Relaxed structures from a DFT study of the aqueous equilibrium [Ca(H2O)8]²⁺ + C4H4O6²⁻ ⇌ [Ca(C4H4O6)(H2O)5] + 3 H2O; ligand, in any protonation state: L-tartrate

They can include metastable forms and fragments. Learned potentials proposed many of the starting structures.

A dissolved species (4 C, 1 Ca, 14 H and 11 O atoms, singlet), relaxed in B3LYP-D4 in a continuum of water:
30
pbc="F F F"
Ca -0.655 -0.689 -0.05
O 3.028 2.928 1.12
C 1.888 2.641 0.696
O 0.785 3.059 1.154
C 1.808 1.684 -0.519
O 0.459 1.513 -0.945
C 2.377 0.292 -0.198
O 1.628 -0.321 0.854
C 2.226 -0.605 -1.446
O 1.164 -1.294 -1.509
O 3.124 -0.551 -2.312
H 2.413 2.126 -1.329
H 3.438 0.38 0.072
O -2.982 -1.108 0.71
O -1.358 -2.742 -1.201
O -0.371 -2.334 1.724
O -2.058 0.363 -1.737
O -0.999 1.007 1.68
H -1.099 -2.89 2.04
H -0.946 -2.974 -2.047
H -1.886 1.345 1.87
H -3.148 -1.206 1.66
H -1.639 0.946 -2.388
H -2.751 -0.11 -2.223
H -0.424 1.802 1.569
H 1.832 0.098 1.705
H -3.677 -0.506 0.4
H 0.162 -2.141 2.511
H -0.043 2.254 -0.559
H -2.295 -2.965 -1.302

A dissolved species (4 C, 1 Ca, 16 H and 12 O atoms, singlet), relaxed in B3LYP-D4 in a continuum of water:
33
pbc="F F F"
Ca 0.449 0.183 -0.706
O 0.371 0.272 3.431
C -0.858 -0.006 3.312
O -1.779 0.345 4.081
C -1.251 -0.888 2.1
O -0.1 -1.273 1.35
C -2.193 -0.146 1.151
O -1.483 1.011 0.712
C -2.546 -1.067 -0.04
O -1.809 -0.945 -1.066
O -3.486 -1.876 0.104
H -1.771 -1.779 2.489
H -3.111 0.129 1.688
O 0.543 -2.129 -1.755
O 2.556 -1.074 0.008
O 1.485 1.433 1.186
O 2.354 0.756 -2.154
O 0.114 2.628 -1.114
O -0.538 0.526 -3.025
H 0.664 -1.175 1.947
H -2.081 1.595 0.222
H -0.431 -2.19 -1.785
H 0.833 -2.228 -2.675
H 2.457 -2.02 -0.179
H 2.828 -1.028 0.937
H 1.155 1.048 2.034
H 2.45 1.414 1.257
H 3.221 0.54 -1.777
H 2.455 1.636 -2.547
H 0.284 3.005 -1.991
H 0.608 3.189 -0.496
H -1.321 -0.041 -2.91
H -0.071 0.155 -3.789

A dissolved species (4 C, 1 Ca, 12 H and 10 O atoms, singlet), relaxed in B3LYP-D4 in a continuum of water:
27
pbc="F F F"
Ca -0.025 0.274 -1.074
O 2.188 -0.442 -0.59
C 2.387 -0.932 0.565
O 3.492 -1.073 1.126
C 1.119 -1.329 1.352
O 0.124 -1.688 0.386
C 0.644 -0.125 2.183
O 0.437 0.972 1.288
C -0.652 -0.439 2.973
O -1.673 0.244 2.67
O -0.582 -1.334 3.842
H 1.342 -2.171 2.02
H 1.43 0.124 2.915
O -2.23 0.168 -0.05
O -0.715 2.549 -1.318
O -1.103 -1.108 -2.686
O 1.18 0.996 -3.031
H -0.631 -2.118 0.818
H -0.346 1.449 1.622
H -2.155 0.231 0.933
H -2.953 0.763 -0.3
H -1.352 2.988 -0.733
H -0.203 3.262 -1.729
H -1.767 -1.784 -2.481
H -0.715 -1.371 -3.535
H 1.991 0.551 -3.323
H 0.77 1.339 -3.841

A dissolved species (4 C, 1 Ca, 14 H and 11 O atoms, singlet), relaxed in B3LYP-D4 in a continuum of water:
30
pbc="F F F"
Ca -0.782 -0.451 1.094
O -0.439 -0.733 -1.262
C 0.716 -0.843 -1.762
O 1.51 -1.797 -1.56
C 1.211 0.312 -2.644
O 2.223 -0.12 -3.535
C 1.733 1.508 -1.79
O 1.917 2.644 -2.615
C 0.792 1.819 -0.617
O 0.908 1.106 0.42
O -0.06 2.728 -0.786
H 0.364 0.682 -3.241
H 2.715 1.22 -1.385
O 0.483 0.016 3.122
O 0.69 -2.381 0.989
O -2.286 -0.7 2.981
O -2.102 1.516 0.573
O -2.584 -1.92 0.393
H 2.677 -0.862 -3.095
H 1.088 3.154 -2.572
H 0.438 -0.538 3.917
H 1.412 0.284 3.05
H 1.442 -2.456 1.596
H 1.081 -2.359 0.079
H -2.182 -0.238 3.827
H -3.23 -0.905 2.91
H -1.484 2.154 0.135
H -2.571 2.02 1.255
H -3.15 -2.458 0.968
H -2.529 -2.404 -0.445

A dissolved species (4 C, 1 Ca, 16 H and 12 O atoms, singlet), relaxed in B3LYP-D4 in a continuum of water:
33
pbc="F F F"
Ca 0.309 -1.234 0.892
O -0.095 1.061 0.814
C 0.405 2.026 0.167
O 1.637 2.205 -0.016
C -0.572 3.004 -0.514
O -1.842 3.022 0.103
C -0.722 2.655 -2.03
O 0.447 2.95 -2.758
C -1.108 1.172 -2.179
O -2.188 0.804 -1.641
O -0.282 0.432 -2.776
H -0.155 4.02 -0.452
H -1.556 3.274 -2.402
O -2.015 -1.285 0.09
O 1.586 -0.86 2.933
O 1.109 -3.507 0.918
O -1.07 -1.98 2.751
O 2.505 -0.352 0.186
O 0.439 -1.817 -1.482
H -2.296 2.195 -0.15
H 0.803 2.086 -3.047
H -2.708 -1.113 0.745
H -2.138 -0.584 -0.601
H 1.431 -1.243 3.81
H 2.533 -0.661 2.9
H 1.373 -3.993 1.714
H 1.615 -3.904 0.192
H -0.719 -2.314 3.591
H -1.92 -2.431 2.631
H 2.34 0.626 0.107
H 2.817 -0.63 -0.688
H 0.136 -1.056 -2.043
H -0.1 -2.57 -1.768

A dissolved species (4 C, 1 Ca, 18 H and 13 O atoms, singlet), relaxed in B3LYP-D4 in a continuum of water:
36
pbc="F F F"
Ca 0.273 -1.181 0.809
O -0.013 1.163 0.692
C 0.561 2.133 0.125
O 1.807 2.241 -0.035
C -0.333 3.231 -0.484
O -1.601 3.307 0.137
C -0.508 3 -2.019
O 0.684 3.245 -2.73
C -1.012 1.567 -2.263
O -2.122 1.254 -1.751
O -0.244 0.801 -2.904
H 0.162 4.204 -0.353
H -1.287 3.709 -2.347
O -1.017 -3.357 0.304
O -2.137 -0.867 -0.035
O 1.423 -0.45 2.921
O 1.753 -3.094 1.182
O -1.207 -1.583 2.723
O 2.558 -0.333 0.226
O 0.43 -1.475 -1.618
H -2.121 2.543 -0.18
H 0.967 2.376 -3.075
H -1.762 -2.858 -0.079
H -0.714 -3.944 -0.405
H -2.757 -0.579 0.652
H -2.169 -0.153 -0.72
H 1.516 -1.067 3.663
H 2.328 -0.156 2.73
H 2.58 -3.01 1.681
H 1.385 -3.953 1.44
H -0.912 -1.569 3.646
H -1.892 -2.269 2.684
H 2.919 -0.637 -0.62
H 2.415 0.646 0.115
H 0.159 -0.683 -2.149
H -0.113 -2.201 -1.96

A dissolved species (4 C, 1 Ca, 12 H and 10 O atoms, singlet), relaxed in B3LYP-D4 in a continuum of water:
27
pbc="F F F"
Ca -0.807 0.04 -0.711
O 1.466 -0.619 -1.03
C 2.225 -0.815 -0.031
O 3.468 -0.941 -0.069
C 1.538 -0.861 1.353
O 0.154 -1.195 1.225
C 1.629 0.491 2.104
O 2.919 0.651 2.653
C 1.259 1.723 1.246
O 0.165 1.684 0.608
O 2.063 2.679 1.261
H 2.046 -1.608 1.98
H 0.876 0.435 2.912
O -2.611 1.543 -1.32
O -0.259 0.866 -2.91
O -1.516 -1.961 -1.845
O -2.669 -0.537 0.733
H -3.586 -0.647 0.438
H -3.287 1.816 -0.68
H -1.026 -2.35 -2.586
H 0.563 0.623 -3.364
H 3.201 1.547 2.378
H -2.554 -1.169 1.459
H -2.497 2.304 -1.911
H -1.964 -2.704 -1.413
H -0.866 1.159 -3.605
H 0.071 -2.156 1.126

A dissolved species with 12 outer waters (4 C, 1 Ca, 38 H and 23 O atoms, singlet), relaxed in B3LYP-D4 in a continuum of water:
66
pbc="F F F"
Ca -0.339 0.2 0.274
O -0.352 -0.588 -2.033
C 0.734 -0.696 -2.679
O 1.674 -1.47 -2.373
C 0.912 0.23 -3.888
O 1.797 -0.317 -4.845
C 1.397 1.647 -3.454
O 1.194 2.571 -4.51
C 0.723 2.124 -2.164
O 1.122 1.579 -1.092
O -0.188 2.979 -2.248
H -0.068 0.352 -4.371
H 2.479 1.578 -3.265
O 1.269 1.071 1.933
O 0.854 -1.915 0.214
O -1.019 -0.754 2.438
O -1.328 2.481 0.252
O -2.678 -0.474 0.014
H 2.517 -0.755 -4.36
H 0.357 3.033 -4.318
H 0.857 1.865 2.349
H 1.413 0.42 2.656
H 1.616 -2.105 0.809
H 1.225 -1.94 -0.701
H -0.244 -1.065 2.951
H -1.63 -1.522 2.323
H -0.979 2.875 -0.581
H -0.927 2.98 0.997
H -2.878 -1.326 0.469
H -2.96 -0.557 -0.926
O -3.856 1.784 1.169
H -3.105 2.288 0.787
H -3.66 0.887 0.819
O -2.738 -2.683 1.612
H -3.408 -3.197 2.119
H -2.129 -3.331 1.181
O 3.19 -2.257 1.642
H 3.604 -1.826 0.845
H 3.539 -3.16 1.674
O 1.518 -1.148 3.544
H 1.855 -1.199 4.451
H 2.185 -1.597 2.975
O 3.462 1.564 0.271
H 2.776 1.689 -0.423
H 2.885 1.405 1.051
O -0.323 3.148 2.749
H -1.07 2.624 3.147
H -0.194 3.925 3.313
O 4.022 -0.978 -0.603
H 3.303 -1.123 -1.247
H 3.885 -0.047 -0.292
O -0.83 -4.1 0.276
H -0.19 -3.347 0.262
H -0.381 -4.805 0.765
O -2.312 1.473 3.509
H -1.856 0.643 3.237
H -2.96 1.619 2.78
O -4.607 -4.13 3.053
H -4.522 -3.972 4.007
H -5.521 -3.877 2.846
O -2.951 -0.335 -2.727
H -3.224 -1.112 -3.238
H -1.967 -0.399 -2.666
O 3.236 4.46 -4.564
H 3.294 4.803 -3.659
H 2.5 3.809 -4.534

A dissolved species with 12 outer waters (4 C, 1 Ca, 38 H and 23 O atoms, singlet), relaxed in B3LYP-D4 in a continuum of water:
66
pbc="F F F"
Ca -0.485 -0.891 0.266
O 2.902 3.195 0.34
C 1.777 2.656 0.13
O 0.692 3.052 0.624
C 1.788 1.419 -0.792
O 0.493 0.973 -1.153
C 2.465 0.226 -0.085
O 1.719 -0.138 1.062
C 2.456 -0.967 -1.059
O 1.477 -1.767 -0.949
O 3.373 -1.035 -1.909
H 2.379 1.683 -1.685
H 3.501 0.484 0.171
O -2.899 -1.222 1.013
O -0.992 -3.271 -0.211
O -0.209 -1.885 2.505
O -1.885 -0.619 -1.759
O -1.058 1.175 1.467
H -1.008 -2.374 2.793
H -0.384 -3.696 -0.834
H -1.999 1.45 1.397
H -2.968 -1.744 1.842
H -1.398 -0.655 -2.626
H -2.543 -1.344 -1.795
H -0.495 1.912 1.114
H 2.034 0.351 1.872
H -3.357 -0.367 1.17
H -0.128 -1.153 3.155
H -0.044 1.728 -1.494
H -1.88 -3.367 -0.611
O -0.169 0.522 3.939
H -0.59 0.873 3.112
H -0.761 0.755 4.669
O 5.281 2.408 -0.765
H 5.844 3.188 -0.658
H 4.41 2.673 -0.38
O 2.473 1.007 3.341
H 2.705 1.963 3.279
H 1.571 0.968 3.731
O 3.259 3.646 2.987
H 3.118 3.621 2.007
H 2.623 4.299 3.316
O 0.797 -3.052 -3.241
H 1.675 -3.124 -3.675
H 1.03 -2.646 -2.367
O -3.291 1.693 -1.563
H -3.968 1.747 -2.255
H -2.822 0.827 -1.701
O -0.979 3.185 -1.784
H -1.871 2.778 -1.685
H -0.712 3.459 -0.888
O -0.49 -0.812 -4.061
H -0.01 -1.661 -3.866
H -1.043 -1.004 -4.833
O -3.767 1.403 1.081
H -3.769 1.605 0.111
H -4.475 1.928 1.482
O -3.582 -2.725 -1.116
H -4.481 -3.05 -1.268
H -3.599 -2.204 -0.275
O -2.719 -2.95 3.181
H -2.987 -3.865 3.002
H -3.041 -2.76 4.077
O 3.487 -2.79 -3.979
H 3.476 -2.182 -3.193
H 4.053 -3.531 -3.716

A dissolved species with 12 outer waters (4 C, 1 Ca, 40 H and 24 O atoms, singlet), relaxed in B3LYP-D4 in a continuum of water:
69
pbc="F F F"
Ca -0.19 0.025 -0.866
O -0.003 0.922 3.229
C -1.245 0.665 3.358
O -1.959 1.028 4.313
C -1.925 -0.149 2.233
O -0.998 -0.748 1.345
C -2.854 0.764 1.415
O -2.144 1.943 1.106
C -3.269 -0.029 0.16
O -2.62 0.209 -0.904
O -4.17 -0.89 0.276
H -2.541 -0.925 2.713
H -3.758 0.979 2.008
O -0.702 -2.375 -1.365
O 1.703 -1.355 0.134
O 0.93 1.561 0.683
O 1.792 0.154 -2.381
O -0.392 2.403 -1.678
O -0.857 -0.102 -3.447
H -0.612 -1.552 1.783
H -2.583 2.44 0.379
H -1.668 -2.558 -1.5
H -0.256 -2.586 -2.21
H 1.584 -2.311 0.031
H 1.819 -1.214 1.111
H 0.615 1.356 1.594
H 1.9 1.694 0.761
H 2.677 0.19 -1.942
H 1.767 0.867 -3.044
H -0.002 2.509 -2.577
H 0.213 2.846 -1.061
H -1.822 -0.244 -3.58
H -0.414 -0.903 -3.787
O -0.017 -2.923 2.601
H 0.123 -3.52 1.826
H 0.854 -2.53 2.796
O 0.593 2.042 -4.187
H -0.036 1.279 -4.162
H 0.429 2.516 -5.015
O -2.92 3.366 -1.133
H -2.019 3.112 -1.446
H -2.887 4.327 -1.015
O 3.673 1.92 0.996
H 3.827 1.652 1.938
H 4.032 2.816 0.911
O 3.826 1.009 3.547
H 3.144 1.482 4.095
H 4.633 0.976 4.082
O -3.555 -0.498 -3.304
H -4.202 0.128 -3.66
H -3.352 -0.193 -2.378
O 1.002 -2.22 -3.604
H 1.535 -2.64 -4.294
H 1.529 -1.463 -3.261
O 1.97 -0.942 2.797
H 1.221 -0.319 2.952
H 2.763 -0.429 3.063
O 1.742 2.129 4.868
H 1.007 1.742 4.319
H 1.654 3.089 4.771
O -3.405 -2.831 -1.59
H -3.741 -2.211 -0.898
H -3.602 -2.35 -2.415
O 4.005 -0.148 -0.816
H 4.014 0.626 -0.209
H 3.32 -0.733 -0.419
O 0.084 -4.417 0.308
H -0.19 -3.712 -0.33
H 0.931 -4.748 -0.025

A dissolved species with 12 outer waters (4 C, 1 Ca, 40 H and 24 O atoms, singlet), relaxed in B3LYP-D4 in a continuum of water:
69
pbc="F F F"
Ca -0.094 -0.449 0.604
O 0.161 -0.068 -1.838
C 1.177 -0.349 -2.534
O 1.623 -1.505 -2.739
C 1.977 0.818 -3.119
O 2.725 0.401 -4.249
C 2.937 1.42 -2.052
O 3.558 2.584 -2.563
C 2.198 1.712 -0.738
O 2.088 0.779 0.106
O 1.715 2.868 -0.598
H 1.284 1.609 -3.44
H 3.727 0.681 -1.857
O 1.453 -0.919 2.513
O 0.862 -2.521 -0.343
O -1.46 0.2 2.648
O -0.64 1.921 0.443
O -1.047 -2.412 2.138
H 2.906 -0.55 -4.125
H 2.961 3.332 -2.386
H 0.985 -1.223 3.305
H 1.902 -0.074 2.775
H 1.638 -2.835 0.172
H 1.186 -2.32 -1.255
H -1.589 -0.734 2.898
H -2.343 0.562 2.396
H 0.137 2.436 0.138
H -1.105 2.506 1.079
H -1.823 -2.813 1.693
H -0.472 -3.179 2.353
O -2.248 -0.989 -0.28
H -2.893 -0.299 -0.548
H -2.734 -1.816 -0.087
O 2.697 -3.17 1.611
H 3.662 -3.239 1.651
H 2.454 -2.301 2.015
O 0.025 4.086 -2.43
H -0.342 4.846 -1.953
H 0.684 3.695 -1.812
O -1.634 1.848 -2.673
H -1.147 2.699 -2.586
H -0.972 1.173 -2.392
O -0.114 2.185 3.909
H -0.584 1.374 3.589
H -0.146 2.143 4.877
O -3.654 1.276 -0.978
H -2.936 1.582 -1.601
H -4.471 1.258 -1.498
O 2.388 1.603 2.807
H 1.536 1.927 3.178
H 2.258 1.575 1.836
O 0.562 -4.678 2.426
H 1.442 -4.281 2.225
H 0.674 -5.179 3.247
O -1.96 3.575 2.3
H -2.706 2.939 2.257
H -1.376 3.231 3.008
O -3.729 1.488 1.774
H -4.632 1.316 2.081
H -3.761 1.446 0.788
O -2.973 -3.556 0.44
H -2.23 -4.153 0.162
H -3.72 -4.127 0.672
O 1.3 0.863 -6.595
H 1.832 0.684 -5.787
H 1.957 1.031 -7.286
O -0.654 -4.851 -0.153
H -0.159 -4.026 -0.367
H -0.321 -5.055 0.745
